Relaxed point defects in LaSrCaZnCu2Si3 (Ama2)

Each is one defect in a periodic cell, named by the atoms that it adds and removes. Nearby atoms may have rearranged, and its site needn't be the most stable one. Unless it was free, the lattice is the bulk crystal's, which may come from another functional.

One Sr vacancy (Ca6Cu12La6Si18Sr5Zn6), relaxed in r2SCAN:
53
Lattice="-8.7157 -3.6073 6.2313 -8.7157 -3.6073 -6.2313 26.147 0 0" pbc="T T T"
La -4.364 -3.605 -6.217
La 13.08 -3.61 -6.217
La -8.716 -3.607 -6.132
Si -10.883 -4.82 -4.115
Cu -6.559 -4.799 -4.125
Si -2.174 -4.813 -4.14
Si 10.89 -2.401 -4.14
Cu 15.274 -2.415 -4.125
Si 19.599 -2.395 -4.115
Cu -10.885 -6.004 -2.078
Sr -4.368 -3.604 -2.104
Sr -0.009 -3.602 -2.105
Sr 4.358 -3.607 -2.118
Sr 8.724 -3.613 -2.105
Sr 13.084 -3.611 -2.104
Cu 19.601 -1.211 -2.078
Zn -6.607 -4.733 -0.053
Zn 15.322 -2.481 -0.053
La -8.723 -7.167 -0.034
Si -10.927 -4.88 0.04
Si -2.171 -4.877 0.026
Si 6.541 -4.868 0.028
Zn 2.161 -4.774 0.019
Zn 10.905 -4.77 0.037
Zn -2.19 -2.444 0.037
Zn 6.555 -2.441 0.019
Si 2.174 -2.346 0.028
Si 10.887 -2.338 0.026
Si 19.643 -2.335 0.04
La 17.439 -0.047 -0.034
Cu -10.899 -6 2.095
Si -6.553 -5.996 2.079
Cu -2.16 -6.011 2.077
Ca -8.716 -3.607 2.106
Ca -4.363 -3.615 2.119
Ca 0 -3.579 2.135
Ca 4.358 -3.607 2.109
Ca 8.716 -3.636 2.135
Ca 13.079 -3.599 2.119
Cu 10.876 -1.204 2.077
Si 15.269 -1.218 2.079
Cu 19.615 -1.214 2.095
Si -10.889 -4.762 4.123
Cu -6.555 -4.802 4.145
Si -2.175 -4.772 4.109
Cu 2.182 -4.805 4.14
Si 6.521 -4.758 4.095
Si 2.195 -2.457 4.095
Si 19.604 -2.452 4.123
Cu 6.534 -2.409 4.14
Si 10.89 -2.443 4.109
Cu 15.27 -2.413 4.145
La 4.358 -3.607 6.222

One Ca vacancy (Ca5Cu12La6Si18Sr6Zn6), relaxed in r2SCAN:
53
Lattice="-8.7157 -3.6073 6.2313 -8.7157 -3.6073 -6.2313 26.147 0 0" pbc="T T T"
Si -10.871 -4.808 -4.15
Si 6.467 -4.789 -4.13
Si 2.248 -2.425 -4.13
Si 19.586 -2.406 -4.15
Sr 8.717 -3.652 -2.138
Sr -8.716 -3.607 -2.082
Sr -4.367 -3.629 -2.119
Sr -0.001 -3.562 -2.138
Sr 4.358 -3.607 -2.083
Sr 13.083 -3.586 -2.119
La -8.718 -7.175 0.029
La 4.364 -7.204 -0.003
Si -10.969 -4.894 -0.001
Si -2.157 -4.874 0.017
Si 6.55 -4.864 0.03
Zn 2.144 -4.773 0.008
Zn 10.925 -4.771 0.001
Zn -2.209 -2.443 0.001
Si 2.165 -2.351 0.03
Zn 6.572 -2.442 0.008
Si 10.873 -2.341 0.017
Si 19.685 -2.321 -0.001
La 4.352 -0.01 -0.003
La 17.434 -0.039 0.029
Zn -6.567 -4.73 0.079
Zn 15.282 -2.485 0.079
Cu -10.923 -5.995 2.077
Cu -2.196 -5.997 2.082
Si 2.17 -5.993 2.091
Cu 6.567 -6.008 2.08
Ca -4.346 -3.604 2.114
Ca -0.022 -3.603 2.109
Ca 4.358 -3.607 2.117
Ca 8.738 -3.611 2.109
Ca 13.062 -3.61 2.114
Cu 2.149 -1.207 2.08
Si 6.546 -1.222 2.091
Cu 10.912 -1.217 2.082
Cu 19.639 -1.22 2.077
Si -10.949 -4.777 4.108
Cu -6.514 -4.792 4.123
Si -2.157 -4.771 4.116
Cu 2.152 -4.803 4.145
Si 6.559 -4.765 4.107
Cu 10.909 -4.802 4.126
Cu -2.193 -2.413 4.126
Si 2.156 -2.45 4.107
Cu 6.564 -2.411 4.145
Si 10.873 -2.444 4.116
Cu 15.23 -2.422 4.123
Si 19.664 -2.438 4.108
La -8.716 -3.607 6.148
La 4.358 -3.607 6.225

One La vacancy (Ca6Cu12La5Si18Sr6Zn6), relaxed in r2SCAN:
53
Lattice="-8.7157 -3.6073 6.2313 -8.7157 -3.6073 -6.2313 26.147 0 0" pbc="T T T"
Si -10.981 -4.814 -4.116
Si -2.155 -4.812 -4.133
Si 10.871 -2.402 -4.133
Si 19.696 -2.401 -4.116
Sr -8.716 -3.607 -2.211
Sr 8.71 -3.68 -2.08
Sr -4.338 -3.621 -2.086
Sr 4.358 -3.607 -2.126
Sr 13.053 -3.593 -2.086
Sr 0.006 -3.535 -2.08
La 0.015 -7.211 -0.003
La 4.369 -7.213 0
Si -10.88 -4.863 0.014
Si -2.154 -4.854 0.027
Si 6.496 -4.882 0.028
Zn 10.849 -4.858 0.01
Zn -6.571 -4.768 0.005
Zn 2.184 -4.757 0.019
Zn 6.532 -2.458 0.019
Zn -2.133 -2.356 0.01
Si 10.87 -2.361 0.027
Zn 15.287 -2.447 0.005
Si 19.596 -2.351 0.014
Si 2.22 -2.332 0.028
La 4.347 -0.001 0
La 8.7 -0.004 -0.003
La 13.073 0 -0.001
Cu -10.9 -5.999 2.076
Si -6.539 -6.005 2.081
Cu -2.151 -6.004 2.079
Cu 6.499 -6.014 2.069
Ca -4.345 -3.624 2.096
Ca 0.002 -3.573 2.1
Ca 4.358 -3.607 2.13
Ca 8.714 -3.641 2.1
Ca 13.06 -3.591 2.096
Cu 2.216 -1.2 2.069
Cu 10.866 -1.211 2.079
Si 15.255 -1.209 2.081
Cu 19.615 -1.216 2.076
Ca -8.716 -3.607 2.161
Si -10.968 -4.752 4.075
Si -2.156 -4.775 4.105
Cu 2.148 -4.811 4.144
Si 6.537 -4.762 4.112
Cu 10.905 -4.8 4.137
Si 2.179 -2.453 4.112
Si 19.684 -2.463 4.075
Cu -2.19 -2.414 4.137
Cu 6.567 -2.403 4.144
Si 10.872 -2.439 4.105
Cu -6.509 -4.801 4.157
Cu 15.225 -2.414 4.157

One Cu vacancy (Ca6Cu11La6Si18Sr6Zn6), relaxed in r2SCAN:
53
Lattice="-8.7157 -3.6073 6.2313 -8.7157 -3.6073 -6.2313 26.147 0 0" pbc="T T T"
La -4.331 -3.611 -6.212
La 8.766 -3.619 -6.197
La 13.02 -3.612 -6.199
La 17.394 -3.606 -6.212
Cu -6.543 -4.808 -4.148
Si 2.179 -2.417 -4.143
Cu 6.554 -2.405 -4.15
Si 19.602 -2.41 -4.121
Sr 8.784 -3.635 -2.156
Sr -8.736 -3.616 -2.108
Sr -4.351 -3.62 -2.113
Sr -0.008 -3.606 -2.111
Sr 4.369 -3.609 -2.119
Sr 13.009 -3.63 -2.145
Cu 2.176 -1.225 -2.094
Si -10.903 -4.868 0.025
Si -2.179 -4.881 0.025
Si 6.533 -4.869 0.019
Zn -6.54 -4.763 0.022
Zn 10.891 -4.77 0.039
Zn 2.177 -4.734 -0.029
Zn -2.207 -2.451 0.016
Zn 6.568 -2.453 0.003
Zn 15.249 -2.45 0.01
Si 19.613 -2.372 -0.031
Si 2.173 -2.32 0.032
Si 10.898 -2.349 0.03
La 8.726 -0.007 0.005
La 13.068 -0.009 0.007
Cu -10.885 -6.002 2.084
Cu 6.512 -6.004 2.085
Si 2.183 -5.827 2.063
Ca -8.686 -3.597 2.124
Ca -4.392 -3.606 2.126
Ca -0.026 -3.586 2.111
Ca 4.38 -3.578 2.11
Ca 8.718 -3.608 2.123
Ca 13.07 -3.606 2.121
Si -2.229 -1.214 2.097
Si 6.55 -1.216 2.092
Cu 10.894 -1.213 2.077
Si 15.289 -1.215 2.09
Si -10.908 -4.766 4.111
Si -2.163 -4.778 4.107
Cu 2.178 -4.793 4.149
Si 6.528 -4.771 4.116
Cu 10.892 -4.794 4.143
Cu -2.194 -2.418 4.146
Si 2.172 -2.438 4.094
Si 10.897 -2.431 4.097
Cu 15.252 -2.414 4.147
Cu 6.551 -2.42 4.15
Si 19.608 -2.54 4.262

One Zn vacancy (Ca6Cu12La6Si18Sr6Zn5), relaxed in r2SCAN:
53
Lattice="-8.7157 -3.6073 6.2313 -8.7157 -3.6073 -6.2313 26.147 0 0" pbc="T T T"
Si -10.905 -4.804 -4.142
Si -2.192 -4.814 -4.142
Cu 2.178 -4.805 -4.126
Si 6.558 -4.811 -4.128
Cu 6.575 -2.403 -4.139
Cu 15.242 -2.4 -4.146
Si 19.61 -2.438 -4.089
Sr -4.343 -3.612 -2.095
Sr -0.006 -3.605 -2.11
Sr 4.368 -3.611 -2.107
Sr 12.997 -3.645 -2.055
Sr 17.406 -3.611 -2.106
Cu 2.18 -1.252 -2.098
Sr 8.794 -3.65 -2.043
La -13.145 -7.165 -0.008
La -8.76 -7.202 0
La -4.323 -7.195 -0.001
La 4.355 -7.21 0.003
La 8.792 -7.15 -0.008
Si -10.945 -4.862 0.026
Si -2.157 -4.862 0.027
Si 6.564 -4.869 0.03
Zn -6.54 -4.781 0.002
Zn 2.174 -4.771 0.017
Zn -2.151 -2.421 0.013
Si 2.183 -2.365 0.022
Zn 6.531 -2.437 0.014
Zn 15.23 -2.437 0.016
Si 19.605 -2.371 0.012
Si 10.896 -2.186 0.033
La 17.439 -0.002 0
Cu -10.922 -6 2.085
Si -6.538 -6 2.07
Si 2.178 -6.007 2.083
Ca -8.762 -3.626 2.088
Ca -4.308 -3.63 2.076
Ca 0.002 -3.605 2.115
Ca 4.354 -3.607 2.115
Ca 8.765 -3.623 2.083
Ca 13.017 -3.619 2.092
Cu 2.176 -1.221 2.079
Cu 19.61 -1.212 2.057
Si 19.616 -2.57 3.939
Si -10.898 -4.759 4.119
Si -2.166 -4.773 4.113
Cu 2.176 -4.795 4.13
Si 6.523 -4.769 4.105
Cu 10.893 -4.804 4.131
Cu -2.203 -2.41 4.139
Si 2.172 -2.436 4.118
Cu 6.553 -2.413 4.135
Si 10.893 -2.44 4.126
Cu 15.261 -2.408 4.146

One Si vacancy (Ca6Cu12La6Si17Sr6Zn6), relaxed in r2SCAN:
53
Lattice="-8.7157 -3.6073 6.2313 -8.7157 -3.6073 -6.2313 26.147 0 0" pbc="T T T"
La 17.426 -3.602 -6.218
Cu -6.541 -4.788 -4.157
Si -10.947 -4.806 -4.143
Cu 2.184 -4.813 -4.13
Si 6.578 -4.811 -4.142
Si 2.188 -2.399 -4.134
Si 19.607 -2.4 -4.138
Sr -4.339 -3.611 -2.116
Sr 0.005 -3.598 -2.108
Sr 4.372 -3.6 -2.11
Sr 8.777 -3.605 -2.135
Sr 13.007 -3.601 -2.14
Sr 17.403 -3.609 -2.124
Cu 2.182 -1.208 -2.084
La 17.41 -0.051 -0.068
La -8.735 -7.194 0.025
La -4.333 -7.194 0.031
Si -10.923 -4.862 0.011
Si -2.115 -4.867 0.03
Si 6.504 -4.862 0.022
Zn -6.534 -4.765 0.03
Zn 2.168 -4.786 0.044
Zn 10.894 -4.784 0.038
Zn 15.228 -2.452 0.007
Zn -2.179 -2.445 0.014
Si 2.178 -2.351 0.042
Zn 6.568 -2.442 0.003
Si 19.612 -2.348 -0.047
La 4.368 -0.004 0.005
Si 10.902 -2.382 0.07
Cu -10.902 -5.999 2.079
Cu -2.097 -6.007 2.077
Cu 6.468 -6.001 2.071
Ca -8.753 -3.637 2.117
Ca -4.319 -3.643 2.124
Ca 8.713 -3.612 2.107
Ca 13.074 -3.609 2.111
Ca -0.001 -3.533 2.121
Ca 4.363 -3.531 2.111
Cu 19.606 -1.522 2.08
Si 6.548 -1.21 2.088
Si -10.91 -4.767 4.113
Si -2.117 -4.771 4.099
Si 6.494 -4.77 4.096
Cu 10.89 -4.803 4.11
Si 10.893 -2.454 4.12
Cu -2.193 -2.408 4.138
Si 2.187 -2.39 4.093
Cu 6.549 -2.409 4.138
Cu 15.261 -2.404 4.139
Si 19.605 -2.467 4.174
Cu 2.182 -4.672 4.375
La 13.087 -3.64 6.171
